Relaxed surfaces of W3CoGa2C (Fd-3m)

Miller indices refer to the conventional cell with roughly a = 11.2 Å. A slab's termination, or an adsorbate's site, needn't be the most stable one. Unless it was free, the lattice is the bulk crystal's, which may come from another functional.

A (111) slab (8 C, 8 Co, 16 Ga and 24 W atoms), relaxed in PBEsol with the first 21 atoms held:
56
Lattice="7.9199 0 0 -3.9599 6.8588 0 0 0 26.2386" pbc="T T F"
W 4.41 0.26 11.521
W 7.47 0.26 11.521
W 5.94 2.91 11.521
C 0 2.286 11.961
C 3.96 2.286 11.961
Co -1.98 5.716 11.961
C 1.98 5.716 11.961
W 1.98 1.663 12.402
W 0.45 4.313 12.402
W 3.51 4.313 12.402
Ga -1.98 4.161 13.837
Ga -3.327 6.493 13.837
Ga -0.633 6.493 13.837
W -0.45 2.026 14.019
W 4.41 2.026 14.019
W 1.98 6.236 14.019
Ga 1.98 3.429 14.354
Co 1.98 1.143 15.195
C 5.94 1.143 15.195
Co 0 4.573 15.195
Co 3.96 4.573 15.195
Ga -0.607 1.936 7.206
Ga 4.567 1.936 7.206
Ga 1.98 6.417 7.206
Ga -1.98 5.716 7.673
W 1.98 1.613 7.826
W 0.407 4.338 7.826
W 3.553 4.338 7.826
Co -1.98 3.471 8.665
Co -3.924 6.838 8.665
Co -0.036 6.838 8.665
C 1.98 3.429 8.758
Ga 5.94 1.143 9.491
W 0.421 2.529 9.878
W 3.539 2.529 9.878
W 1.98 5.23 9.878
Ga 1.98 0.382 10.126
Ga -0.659 4.953 10.126
Ga 4.619 4.953 10.126
Ga -1.98 5.716 16.036
W 4.452 0.284 16.402
W 7.428 0.284 16.402
W 5.94 2.861 16.402
Ga 0.657 2.666 16.519
Ga 3.303 2.666 16.519
Ga 1.98 4.957 16.519
W 1.98 0.641 17.95
W -0.435 4.824 17.95
W 4.395 4.824 17.95
Co 1.98 3.429 18.381
W -0.623 1.927 18.623
W 4.583 1.927 18.623
C -1.98 3.562 18.633
W 1.98 6.435 18.623
C -3.845 6.792 18.633
C -0.115 6.792 18.633

A (110) slab (12 C, 12 Co, 24 Ga and 36 W atoms), relaxed in PBEsol with the first 28 atoms held:
84
Lattice="7.9199 0 0 0 11.2004 0 0 0 25.2732" pbc="T T F"
Co 0 0 11.33
Co 3.96 0 11.33
W 5.94 2.037 11.33
Ga 0.633 2.352 11.33
Ga 3.327 2.352 11.33
W 1.98 4.837 11.33
C 0 5.6 11.33
C 3.96 5.6 11.33
W 5.94 6.364 11.33
Ga 4.593 8.848 11.33
Ga 7.287 8.848 11.33
W 1.98 9.164 11.33
Ga 1.98 0.448 12.677
Ga 5.94 10.753 12.677
W 4.41 4.2 12.86
W 7.47 4.2 12.86
W 0.45 7 12.86
W 3.51 7 12.86
Co 1.98 2.8 13.31
C 5.94 2.8 13.31
C 1.98 8.4 13.31
Co 5.94 8.4 13.31
W 4.41 1.4 13.76
W 7.47 1.4 13.76
W 0.45 9.8 13.76
W 3.51 9.8 13.76
Ga 1.98 5.152 13.943
Ga 5.94 6.048 13.943
C 0 0 7.222
C 3.96 0 7.222
Ga 0.599 3.179 7.154
Ga 3.361 3.179 7.154
Ga 4.559 8.022 7.154
Ga 7.321 8.022 7.154
W 1.98 0.603 7.523
W 5.94 10.597 7.523
W 5.94 3.873 7.589
Co 0 5.6 7.572
Co 3.96 5.6 7.572
W 1.98 7.327 7.589
Ga 1.98 4.942 8.658
Ga 5.94 6.259 8.658
W 4.47 1.368 8.817
W 7.41 1.368 8.817
W 0.51 9.833 8.817
W 3.45 9.833 8.817
Co 1.98 2.664 9.299
C 5.94 2.789 9.335
C 1.98 8.411 9.335
Co 5.94 8.537 9.299
W 4.436 4.225 9.804
W 7.444 4.225 9.804
W 0.476 6.975 9.804
W 3.484 6.975 9.804
Ga 1.98 0.423 10.063
Ga 5.94 10.778 10.063
C 0 0 15.28
C 3.96 0 15.28
W 1.98 0.758 15.278
Ga 0.687 3.28 15.279
Ga 3.273 3.28 15.279
W 5.94 3.57 15.293
Co 0 5.6 15.268
Co 3.96 5.6 15.268
W 1.98 7.63 15.293
Ga 4.647 7.921 15.279
Ga 7.233 7.921 15.279
W 5.94 10.442 15.278
W 4.516 1.427 16.741
W 7.363 1.427 16.741
W 0.557 9.773 16.741
W 3.403 9.773 16.741
Co 1.98 2.728 17.24
Co 5.94 8.472 17.24
W 4.425 4.243 17.402
W 7.455 4.243 17.402
W 0.465 6.958 17.402
W 3.495 6.958 17.402
C 5.94 2.822 17.454
C 1.98 8.379 17.454
Ga 1.98 0.529 17.935
Ga 5.94 10.671 17.935
Ga 1.98 4.927 18.074
Ga 5.94 6.274 18.074

A (211) slab (20 C, 20 Co, 40 Ga and 60 W atoms), relaxed in PBEsol with the first 52 atoms held:
140
Lattice="7.9199 0 0 0 19.3996 0 0 0 26.1714" pbc="T T F"
W 0.45 2.793 11.059
W 3.51 2.793 11.059
W 0.45 7.642 11.059
W 3.51 7.642 11.059
Ga 5.94 1.358 11.211
Ga 0.633 14.291 11.165
Ga 3.327 14.291 11.165
W 5.94 9.259 11.423
W 5.94 14.109 11.423
Ga 1.98 0.841 11.943
C 1.98 6.467 11.943
Co 5.94 6.467 11.943
Ga 1.98 12.092 11.943
Co 1.98 16.166 11.943
C 5.94 16.166 11.943
W 5.94 3.674 12.462
W 5.94 18.224 12.462
Ga 5.94 11.575 12.674
Ga 0.633 18.042 12.72
Ga 3.327 18.042 12.72
W 0.45 5.291 12.826
W 3.51 5.291 12.826
W 0.45 10.141 12.826
W 3.51 10.141 12.826
C 0 3.233 13.086
C 3.96 3.233 13.086
Co 0 12.933 13.086
Co 3.96 12.933 13.086
W 4.41 1.176 13.346
W 7.47 1.176 13.346
W 4.41 15.726 13.346
W 7.47 15.726 13.346
Ga 4.593 7.825 13.451
Ga 7.287 7.825 13.451
Ga 1.98 14.291 13.497
W 1.98 2.793 13.709
W 1.98 7.642 13.709
Co 1.98 0 14.229
C 5.94 0 14.229
Ga 5.94 5.626 14.229
C 1.98 9.7 14.229
Co 5.94 9.7 14.229
Ga 5.94 13.774 14.229
W 1.98 11.757 14.749
W 1.98 16.607 14.749
Ga 1.98 5.108 14.96
Ga 4.593 11.575 15.006
Ga 7.287 11.575 15.006
W 4.41 3.674 15.112
W 7.47 3.674 15.112
W 4.41 18.224 15.112
W 7.47 18.224 15.112
Ga 1.98 5.702 7.423
Co 5.94 18.891 7.543
C 1.98 19.051 7.671
Ga 5.94 5.134 7.972
Ga 0.676 11.671 8.01
Ga 3.284 11.671 8.01
W 5.94 11.56 8.229
W 5.94 16.405 8.241
C 0.121 16.113 8.301
C 3.839 16.113 8.301
W 0.304 18.203 8.318
W 3.655 18.203 8.318
Ga 4.601 1.42 8.452
Ga 7.279 1.42 8.452
W 0.449 3.862 8.513
W 3.511 3.862 8.513
Ga 1.98 8.09 8.589
Co 0.119 6.516 8.72
Co 3.841 6.516 8.72
W 4.544 9.424 8.929
W 7.336 9.424 8.929
W 4.515 14.194 8.861
W 7.365 14.194 8.861
W 1.98 1.105 9.101
W 1.98 15.648 9.168
Ga 5.94 7.318 9.506
Co 1.98 13.139 9.5
Co 5.94 3.199 9.604
C 1.98 3.15 9.664
C 5.94 12.882 9.727
Ga 5.94 18.64 9.804
W 1.98 10.209 10.139
W 1.98 5.23 10.25
Ga 1.98 17.978 10.383
Ga 4.653 5.123 10.487
Ga 7.227 5.123 10.487
W 4.45 16.558 10.51
W 7.43 16.558 10.51
W 4.319 11.777 10.561
W 7.561 11.777 10.561
Co 0.09 0.066 10.664
Co 3.869 0.066 10.664
C 0.021 9.705 10.832
C 3.939 9.705 10.832
Co 0.02 6.494 15.417
Co 3.939 6.494 15.417
C 0.033 16.195 15.385
C 3.927 16.195 15.385
Ga 5.94 7.855 15.626
Ga 0.708 1.37 15.67
Ga 3.252 1.37 15.67
W 0.521 9.226 15.683
W 3.439 9.226 15.683
W 0.384 14.139 15.651
W 3.576 14.139 15.651
W 5.94 1.223 15.946
W 5.94 15.762 15.866
C 1.98 12.963 16.447
C 5.94 3.313 16.532
Co 5.94 12.785 16.595
Co 1.98 3.336 16.655
Ga 1.98 7.149 16.796
Ga 1.98 18.424 16.809
W 5.94 5.409 16.917
W 5.94 10.137 17.012
W 0.557 11.644 17.318
W 3.403 11.644 17.318
Co 4.033 0.059 17.455
Co 7.847 0.059 17.455
W 0.235 16.425 17.454
W 3.725 16.425 17.454
W 4.366 2.646 17.65
W 7.514 2.646 17.65
Ga 0.547 5.133 17.599
Ga 3.413 5.133 17.599
Ga 5.94 18.061 17.583
W 4.526 7.72 17.689
W 7.354 7.72 17.689
W 1.98 9.471 17.949
C 4.073 9.738 17.895
C 7.807 9.738 17.895
W 1.98 14.346 17.903
Ga 1.98 1.321 18.185
Co 5.94 15.801 18.243
Ga 4.556 13.865 18.312
Ga 7.323 13.865 18.312
C 1.98 16.422 18.38
Ga 5.94 0.915 18.8

A (311) slab (16 C, 16 Co, 32 Ga and 48 W atoms), relaxed in PBEsol with the first 42 atoms held:
112
Lattice="7.9199 0 0 -3.9599 13.1336 0 0 0 28.2294" pbc="T T F"
Co 1.98 0.597 11.726
C 5.94 0.597 11.726
Co 0 7.164 11.726
Co 3.96 7.164 11.726
Ga -1.98 8.573 11.895
W -0.45 4.369 11.957
W 4.41 4.369 11.957
Ga 1.98 8.191 12.706
W -1.98 11.071 12.724
W 0.45 12.726 12.801
W 3.51 12.726 12.801
Ga 0.633 2.197 12.976
Ga 3.327 2.197 12.976
W 5.94 2.062 13.261
Co 1.98 4.179 13.415
C 5.94 4.179 13.415
C 0 10.746 13.415
C 3.96 10.746 13.415
W 5.94 6.295 13.569
Ga 0.633 6.161 13.854
Ga 3.327 6.161 13.854
W -0.45 8.765 14.029
W 4.41 8.765 14.029
Ga 1.98 0.167 14.124
W 1.98 10.42 14.105
W -0.45 3.989 14.873
W 4.41 3.989 14.873
Ga 1.98 12.919 14.934
Co 0 1.194 15.103
Co 3.96 1.194 15.103
C -1.98 7.761 15.103
Co 1.98 7.761 15.103
Ga 1.98 2.603 15.272
W -0.45 11.532 15.334
W 4.41 11.532 15.334
Ga 5.94 2.221 16.083
W 1.98 5.101 16.101
W -0.45 6.757 16.178
W 4.41 6.757 16.178
Ga 0.633 9.361 16.353
Ga 3.327 9.361 16.353
W -1.98 9.226 16.638
Ga 1.98 12.14 7.377
Ga 5.94 1.588 8.04
Ga -1.98 11.612 8.026
W 0.546 2.726 8.368
W 3.414 2.726 8.368
Co 4.087 0.03 8.527
Co 7.792 0.03 8.527
Co 5.94 6.103 8.56
C 1.98 6.283 8.58
W 0.481 10.531 8.802
W 3.479 10.531 8.802
Ga 1.98 0.836 9.205
Ga -0.627 8.154 9.183
Ga 4.587 8.154 9.183
W 5.94 3.839 9.46
W 0.334 5.686 9.451
W 3.626 5.686 9.451
W 1.98 7.971 9.851
C 0.027 3.664 10.047
C 3.933 3.664 10.047
Co -1.98 10.061 9.985
C 1.98 10.076 10.128
W 1.98 12.215 10.274
Ga -3.274 12.119 10.529
Ga -0.686 12.119 10.529
W 4.463 1.604 10.588
W 7.417 1.604 10.588
W 1.98 3.152 10.685
Ga 5.94 6.215 10.846
W 0.389 9.911 11.484
W 3.571 9.911 11.484
Ga 1.98 5.713 11.553
C 0.007 4.808 16.827
C 3.953 4.808 16.827
C -1.98 11.336 16.785
Co 1.98 11.379 16.832
W 1.98 0.306 16.947
Ga 4.582 0.186 17.214
Ga 7.297 0.186 17.214
W 0.41 2.849 17.426
W 3.55 2.849 17.426
W 5.94 4.431 17.485
Ga 1.98 7.271 17.483
Ga -1.98 7.061 18.312
W -0.521 11.131 18.307
W 4.481 11.131 18.307
C 1.98 1.816 18.439
Co -0.008 8.401 18.499
Co 3.968 8.401 18.499
Ga 1.98 9.765 18.493
Co 5.94 1.62 18.634
W 0.371 5.512 18.813
W 3.589 5.512 18.813
W 1.98 12.265 19.442
W 0.533 0.71 19.492
W 3.427 0.71 19.492
W 1.98 3.524 19.69
Ga -1.98 9.282 19.805
Co 5.94 5.356 19.873
Ga -0.678 3.23 19.959
Ga 4.638 3.23 19.959
W 1.98 7.488 20.063
C 1.98 5.474 20.276
C 0.12 12.01 20.37
C 3.84 12.01 20.37
W -1.98 11.805 20.461
W 0.572 9.978 20.552
W 3.388 9.978 20.552
Ga -0.564 7.25 20.811
Ga 4.524 7.25 20.811
